Relaxed structures from a DFT study of AlH(iPr-amd) adsorbed on Cu(111)

They can include metastable forms and reference structures, such as a clean host or a free molecule. Learned potentials proposed many of the starting structures, and made any amorphous part.

A slab (AlC8Cu100H18N2), relaxed in rev-vdW-DF2 with the first 50 atoms held:
129
Lattice="12.7551 0 0 -6.3776 11.0463 0 0 0 25" pbc="T T F"
Cu 1.275 0.736 6
Cu 3.826 0.736 6
Cu 6.378 0.736 6
Cu 8.929 0.736 6
Cu 11.48 0.736 6
Cu 0 2.946 6
Cu 2.551 2.946 6
Cu 5.102 2.946 6
Cu 7.653 2.946 6
Cu 10.204 2.946 6
Cu -1.276 5.155 6
Cu 1.275 5.155 6
Cu 3.826 5.155 6
Cu 6.378 5.155 6
Cu 8.929 5.155 6
Cu -2.551 7.364 6
Cu 0 7.364 6
Cu 2.551 7.364 6
Cu 5.102 7.364 6
Cu 7.653 7.364 6
Cu -3.827 9.573 6
Cu -1.276 9.573 6
Cu 1.275 9.573 6
Cu 3.826 9.573 6
Cu 6.378 9.573 6
Cu 0 0 8.083
Cu 2.551 0 8.083
Cu 5.102 0 8.083
Cu 7.653 0 8.083
Cu 10.204 0 8.083
Cu -1.276 2.209 8.083
Cu 1.276 2.209 8.083
Cu 3.826 2.209 8.083
Cu 6.378 2.209 8.083
Cu 8.929 2.209 8.083
Cu -2.551 4.418 8.083
Cu 0 4.418 8.083
Cu 2.551 4.418 8.083
Cu 5.102 4.418 8.083
Cu 7.653 4.418 8.083
Cu -3.827 6.628 8.083
Cu -1.276 6.628 8.083
Cu 1.275 6.628 8.083
Cu 3.826 6.628 8.083
Cu 6.378 6.628 8.083
Cu -5.102 8.837 8.083
Cu -2.551 8.837 8.083
Cu 0 8.837 8.083
Cu 2.551 8.837 8.083
Cu 5.102 8.837 8.083
Cu 2.546 1.479 10.149
Cu 1.271 3.692 10.14
Cu 6.373 3.687 10.15
Cu 0.001 5.893 10.137
Cu 7.648 5.892 10.149
Cu -3.834 8.103 10.148
Cu -1.277 8.101 10.147
Cu 1.275 8.103 10.146
Cu 3.823 8.101 10.15
Cu 6.37 8.101 10.148
Cu -5.109 10.314 10.148
Cu -0.004 10.312 10.149
Cu 2.549 10.313 10.148
Cu 5.097 10.313 10.146
Cu -0.007 1.486 10.153
Cu 5.097 1.477 10.152
Cu 7.649 1.476 10.154
Cu 10.196 1.493 10.18
Cu -1.303 3.673 10.156
Cu 3.823 3.688 10.15
Cu 8.936 3.674 10.183
Cu -2.55 5.887 10.15
Cu 2.542 5.891 10.161
Cu 5.096 5.896 10.152
Cu -2.556 10.313 10.151
Cu 1.27 0.746 12.202
Cu 3.815 0.74 12.216
Cu 6.355 0.734 12.217
Cu 8.897 0.714 12.21
Cu 11.484 0.726 12.198
Cu 7.609 2.946 12.214
Cu 0.011 2.977 12.212
Cu 2.547 2.954 12.208
Cu 5.084 2.952 12.219
Cu -1.258 5.176 12.205
Cu 1.269 5.164 12.246
Cu 3.816 5.163 12.22
Cu 6.365 5.164 12.216
Cu 8.915 5.181 12.207
Cu -2.558 7.373 12.198
Cu -0.004 7.377 12.203
Cu 2.542 7.37 12.217
Cu 5.092 7.37 12.219
Cu 7.64 7.375 12.212
Cu -3.836 9.579 12.215
Cu -1.288 9.579 12.211
Cu 1.262 9.572 12.213
Cu 3.816 9.574 12.211
Cu 6.371 9.573 12.208
Cu 10.148 2.923 12.352
H 9.981 2.802 13.995
Al -1.296 3.729 14.258
H 0.036 0.584 14.608
H -3.527 6.332 14.692
H -1.156 7.397 14.746
H 2.073 2.195 14.803
C -0.024 0.589 15.71
N -0.354 3.006 15.79
N -1.51 4.881 15.793
C -3.493 6.303 15.795
C -1.18 7.328 15.847
C 1.959 2.154 15.899
H 11.682 0.419 15.992
H 8.635 5.464 16.13
H -5.793 10.795 16.077
H -3.93 7.243 16.164
H -0.142 7.215 16.196
H -1.581 8.276 16.237
H 2.597 1.341 16.277
C 0.492 1.915 16.266
H 2.325 3.108 16.309
C -2.054 6.146 16.279
C -0.704 4.083 16.507
H 0.408 1.866 17.368
H -2.072 6.111 17.384
C -0.267 4.376 17.91
H 0.118 5.403 17.979
H 0.513 3.686 18.245
H -1.123 4.298 18.599

A slab (AlC8Cu100H18N2), relaxed in rev-vdW-DF2 with the first 50 atoms held:
129
Lattice="12.7551 0 0 -6.3776 11.0463 0 0 0 25" pbc="T T F"
Cu 1.275 0.736 6
Cu 3.826 0.736 6
Cu 6.378 0.736 6
Cu 8.929 0.736 6
Cu 11.48 0.736 6
Cu 0 2.946 6
Cu 2.551 2.946 6
Cu 5.102 2.946 6
Cu 7.653 2.946 6
Cu 10.204 2.946 6
Cu -1.276 5.155 6
Cu 1.275 5.155 6
Cu 3.826 5.155 6
Cu 6.378 5.155 6
Cu 8.929 5.155 6
Cu -2.551 7.364 6
Cu 0 7.364 6
Cu 2.551 7.364 6
Cu 5.102 7.364 6
Cu 7.653 7.364 6
Cu -3.827 9.573 6
Cu -1.276 9.573 6
Cu 1.275 9.573 6
Cu 3.826 9.573 6
Cu 6.378 9.573 6
Cu 0 0 8.083
Cu 2.551 0 8.083
Cu 5.102 0 8.083
Cu 7.653 0 8.083
Cu 10.204 0 8.083
Cu -1.276 2.209 8.083
Cu 1.276 2.209 8.083
Cu 3.826 2.209 8.083
Cu 6.378 2.209 8.083
Cu 8.929 2.209 8.083
Cu -2.551 4.418 8.083
Cu 0 4.418 8.083
Cu 2.551 4.418 8.083
Cu 5.102 4.418 8.083
Cu 7.653 4.418 8.083
Cu -3.827 6.628 8.083
Cu -1.276 6.628 8.083
Cu 1.275 6.628 8.083
Cu 3.826 6.628 8.083
Cu 6.378 6.628 8.083
Cu -5.102 8.837 8.083
Cu -2.551 8.837 8.083
Cu 0 8.837 8.083
Cu 2.551 8.837 8.083
Cu 5.102 8.837 8.083
Cu 10.193 1.472 10.123
Cu 3.821 3.687 10.149
Cu 8.929 3.68 10.148
Cu -2.558 5.894 10.145
Cu 2.548 5.893 10.148
Cu 5.099 5.893 10.149
Cu 7.646 5.894 10.15
Cu -3.833 8.104 10.149
Cu 1.272 8.104 10.149
Cu 3.824 8.103 10.147
Cu 6.372 8.102 10.147
Cu -5.109 10.315 10.145
Cu 5.095 10.316 10.141
Cu -0.008 1.496 10.175
Cu 2.544 1.478 10.155
Cu 5.098 1.476 10.153
Cu 7.653 1.474 10.16
Cu -1.266 3.676 10.177
Cu 1.255 3.677 10.184
Cu 6.372 3.685 10.151
Cu -0.002 5.892 10.152
Cu -1.28 8.104 10.15
Cu -2.557 10.314 10.152
Cu -0.005 10.312 10.153
Cu 2.549 10.317 10.159
Cu 1.266 0.728 12.208
Cu 3.82 0.738 12.219
Cu 6.367 0.74 12.219
Cu 8.915 0.737 12.246
Cu 11.435 0.723 12.201
Cu 10.172 2.921 12.217
Cu 2.57 2.951 12.214
Cu 5.098 2.952 12.219
Cu 7.635 2.951 12.213
Cu -1.296 5.184 12.197
Cu 1.281 5.192 12.212
Cu 3.825 5.166 12.214
Cu 6.369 5.162 12.218
Cu 8.918 5.156 12.199
Cu -2.565 7.377 12.211
Cu -0.01 7.38 12.215
Cu 2.545 7.376 12.214
Cu 5.094 7.368 12.211
Cu 7.643 7.369 12.215
Cu -3.837 9.575 12.211
Cu -1.287 9.58 12.217
Cu 1.264 9.58 12.217
Cu 3.811 9.568 12.213
Cu 6.363 9.576 12.197
Cu 0.028 2.987 12.354
H 0.159 3.155 13.993
Al 11.526 2.097 14.262
H 9.742 5.009 14.616
H -5.001 10.924 14.686
H 5.584 9.488 14.758
H 7.986 3.097 14.854
C 9.813 5.026 15.718
N 11.911 0.985 15.793
N 10.523 2.694 15.81
C -5.033 10.952 15.789
C 8.106 3.171 15.947
C 5.605 9.566 15.858
H -1.929 5.364 15.983
H 1.829 0.837 16.118
H 9.084 5.763 16.085
H 4.563 9.516 16.212
H -4.447 10.097 16.157
C 9.522 3.642 16.291
H 7.352 3.878 16.325
H 6.153 8.696 16.251
C 6.278 10.875 16.281
H 7.899 2.177 16.374
C 11.023 1.674 16.521
H 9.612 3.715 17.39
H 6.295 10.916 17.386
C 10.658 1.333 17.934
H 10.437 0.26 18.018
H 9.786 1.898 18.276
H 11.5 1.55 18.609

A slab (AlC8Cu100H18N2), relaxed in rev-vdW-DF2 with the first 50 atoms held:
129
Lattice="12.7551 0 0 -6.3776 11.0463 0 0 0 25" pbc="T T F"
Cu 1.275 0.736 6
Cu 3.826 0.736 6
Cu 6.378 0.736 6
Cu 8.929 0.736 6
Cu 11.48 0.736 6
Cu 0 2.946 6
Cu 2.551 2.946 6
Cu 5.102 2.946 6
Cu 7.653 2.946 6
Cu 10.204 2.946 6
Cu -1.276 5.155 6
Cu 1.275 5.155 6
Cu 3.826 5.155 6
Cu 6.378 5.155 6
Cu 8.929 5.155 6
Cu -2.551 7.364 6
Cu 0 7.364 6
Cu 2.551 7.364 6
Cu 5.102 7.364 6
Cu 7.653 7.364 6
Cu -3.827 9.573 6
Cu -1.276 9.573 6
Cu 1.275 9.573 6
Cu 3.826 9.573 6
Cu 6.378 9.573 6
Cu 0 0 8.083
Cu 2.551 0 8.083
Cu 5.102 0 8.083
Cu 7.653 0 8.083
Cu 10.204 0 8.083
Cu -1.276 2.209 8.083
Cu 1.276 2.209 8.083
Cu 3.826 2.209 8.083
Cu 6.378 2.209 8.083
Cu 8.929 2.209 8.083
Cu -2.551 4.418 8.083
Cu 0 4.418 8.083
Cu 2.551 4.418 8.083
Cu 5.102 4.418 8.083
Cu 7.653 4.418 8.083
Cu -3.827 6.628 8.083
Cu -1.276 6.628 8.083
Cu 1.275 6.628 8.083
Cu 3.826 6.628 8.083
Cu 6.378 6.628 8.083
Cu -5.102 8.837 8.083
Cu -2.551 8.837 8.083
Cu 0 8.837 8.083
Cu 2.551 8.837 8.083
Cu 5.102 8.837 8.083
Cu 2.546 1.48 10.149
Cu 1.271 3.692 10.14
Cu 0.002 5.893 10.136
Cu 7.647 5.893 10.149
Cu -3.834 8.104 10.148
Cu -1.278 8.102 10.147
Cu 1.275 8.104 10.146
Cu 3.823 8.102 10.15
Cu 6.37 8.102 10.148
Cu -5.109 10.315 10.149
Cu -0.004 10.313 10.149
Cu 2.549 10.314 10.147
Cu 5.097 10.314 10.146
Cu -0.006 1.486 10.152
Cu 5.097 1.478 10.152
Cu 7.648 1.477 10.154
Cu 10.195 1.495 10.182
Cu -1.303 3.674 10.156
Cu 3.823 3.689 10.151
Cu 6.372 3.688 10.15
Cu 8.935 3.675 10.182
Cu -2.55 5.887 10.151
Cu 2.542 5.891 10.161
Cu 5.095 5.896 10.153
Cu -2.556 10.313 10.151
Cu 1.271 0.747 12.203
Cu 3.815 0.741 12.216
Cu 6.356 0.735 12.217
Cu 8.898 0.717 12.21
Cu 11.484 0.73 12.199
Cu 7.608 2.947 12.215
Cu 0.012 2.976 12.214
Cu 2.547 2.955 12.211
Cu 5.084 2.952 12.22
Cu -1.257 5.175 12.204
Cu 1.27 5.163 12.246
Cu 3.816 5.163 12.221
Cu 6.364 5.165 12.217
Cu 8.912 5.184 12.207
Cu -2.558 7.373 12.197
Cu -0.005 7.378 12.2
Cu 2.542 7.371 12.217
Cu 5.092 7.372 12.219
Cu 7.639 7.376 12.213
Cu -3.836 9.58 12.215
Cu -1.288 9.58 12.211
Cu 1.263 9.574 12.212
Cu 3.816 9.576 12.21
Cu 6.371 9.575 12.208
Cu 10.146 2.931 12.354
H 9.954 2.857 13.997
Al -1.277 3.707 14.26
H 12.469 0.459 14.624
H -3.208 6.555 14.667
H -0.731 7.335 14.729
H 1.921 1.833 14.823
C 12.409 0.472 15.727
N -0.403 2.91 15.796
N -1.387 4.881 15.792
C -3.182 6.535 15.77
C -0.761 7.269 15.829
C 1.798 1.805 15.918
H 11.347 0.418 16.009
H 8.845 5.783 16.11
H -3.501 7.525 16.127
H 6.544 10.617 16.094
H 0.255 7.027 16.176
H -1.038 8.261 16.22
H 2.338 0.925 16.299
C 0.312 1.734 16.28
H 2.267 2.712 16.33
C -1.776 6.206 16.263
C -0.654 4.015 16.508
H 0.22 1.699 17.382
H -1.803 6.184 17.369
C -0.189 4.277 17.909
H 0.34 5.239 17.954
H 0.483 3.492 18.268
H -1.051 4.343 18.59

A slab (AlC8Cu100H18N2), relaxed in rev-vdW-DF2 with the first 50 atoms held:
129
Lattice="12.7551 0 0 -6.3776 11.0463 0 0 0 25" pbc="T T F"
Cu 1.275 0.736 6
Cu 3.826 0.736 6
Cu 6.378 0.736 6
Cu 8.929 0.736 6
Cu 11.48 0.736 6
Cu 0 2.946 6
Cu 2.551 2.946 6
Cu 5.102 2.946 6
Cu 7.653 2.946 6
Cu 10.204 2.946 6
Cu -1.276 5.155 6
Cu 1.275 5.155 6
Cu 3.826 5.155 6
Cu 6.378 5.155 6
Cu 8.929 5.155 6
Cu -2.551 7.364 6
Cu 0 7.364 6
Cu 2.551 7.364 6
Cu 5.102 7.364 6
Cu 7.653 7.364 6
Cu -3.827 9.573 6
Cu -1.276 9.573 6
Cu 1.275 9.573 6
Cu 3.826 9.573 6
Cu 6.378 9.573 6
Cu 0 0 8.083
Cu 2.551 0 8.083
Cu 5.102 0 8.083
Cu 7.653 0 8.083
Cu 10.204 0 8.083
Cu -1.276 2.209 8.083
Cu 1.276 2.209 8.083
Cu 3.826 2.209 8.083
Cu 6.378 2.209 8.083
Cu 8.929 2.209 8.083
Cu -2.551 4.418 8.083
Cu 0 4.418 8.083
Cu 2.551 4.418 8.083
Cu 5.102 4.418 8.083
Cu 7.653 4.418 8.083
Cu -3.827 6.628 8.083
Cu -1.276 6.628 8.083
Cu 1.275 6.628 8.083
Cu 3.826 6.628 8.083
Cu 6.378 6.628 8.083
Cu -5.102 8.837 8.083
Cu -2.551 8.837 8.083
Cu 0 8.837 8.083
Cu 2.551 8.837 8.083
Cu 5.102 8.837 8.083
Cu -0.004 1.473 10.147
Cu 2.547 1.474 10.148
Cu -1.281 3.682 10.149
Cu 1.272 3.683 10.148
Cu 3.819 3.683 10.15
Cu -3.834 8.105 10.149
Cu -1.281 8.105 10.144
Cu 6.37 8.102 10.144
Cu -5.107 10.313 10.147
Cu -2.558 10.314 10.149
Cu 0 10.312 10.145
Cu 2.545 10.32 10.122
Cu 5.091 10.311 10.144
Cu 5.096 1.475 10.151
Cu 7.65 1.472 10.16
Cu 10.194 1.471 10.159
Cu 6.372 3.684 10.153
Cu 8.923 3.685 10.153
Cu -2.556 5.893 10.15
Cu -0.001 5.893 10.152
Cu 2.546 5.909 10.182
Cu 5.093 5.893 10.155
Cu 7.647 5.893 10.152
Cu 1.288 8.095 10.177
Cu 3.804 8.096 10.175
Cu 1.266 0.739 12.212
Cu 3.813 0.74 12.217
Cu 6.361 0.75 12.216
Cu 8.916 0.748 12.248
Cu 11.474 0.749 12.208
Cu -0.015 2.944 12.213
Cu 2.539 2.94 12.214
Cu 5.095 2.944 12.219
Cu 7.645 2.952 12.22
Cu 10.192 2.951 12.217
Cu 1.246 5.131 12.21
Cu 3.833 5.132 12.215
Cu -1.294 5.155 12.214
Cu 6.374 5.158 12.221
Cu 8.918 5.161 12.217
Cu -2.569 7.37 12.207
Cu -0.031 7.371 12.196
Cu 5.11 7.372 12.206
Cu 7.647 7.37 12.212
Cu -3.839 9.579 12.216
Cu -1.285 9.584 12.198
Cu 1.272 9.616 12.213
Cu 3.805 9.615 12.205
Cu 6.364 9.582 12.196
Cu 2.541 7.314 12.348
H 2.55 7.099 13.984
Al 2.546 8.846 14.257
H -0.76 8.065 14.627
H 5.951 8.431 14.689
H -0.673 10.665 14.81
H 5.51 10.991 14.771
C -0.719 8.026 15.73
C 5.911 8.433 15.793
N 1.42 9.196 15.795
N 3.621 9.276 15.802
C -0.638 10.551 15.906
C 5.459 10.923 15.87
H -0.234 7.081 16.017
H 5.57 7.44 16.12
H -1.756 8.019 16.096
H 11.155 0.666 16.222
H 6.935 8.598 16.16
H 0.088 0.078 16.268
H 6.289 0.367 16.314
C 0.043 9.231 16.277
C 4.973 9.532 16.288
H -1.671 10.58 16.285
C 2.507 9.483 16.521
H 0.056 9.14 17.379
H 4.956 9.487 17.393
C 2.51 9.973 17.938
H 3.12 10.884 18.018
H 1.499 10.197 18.292
H 2.958 9.219 18.602
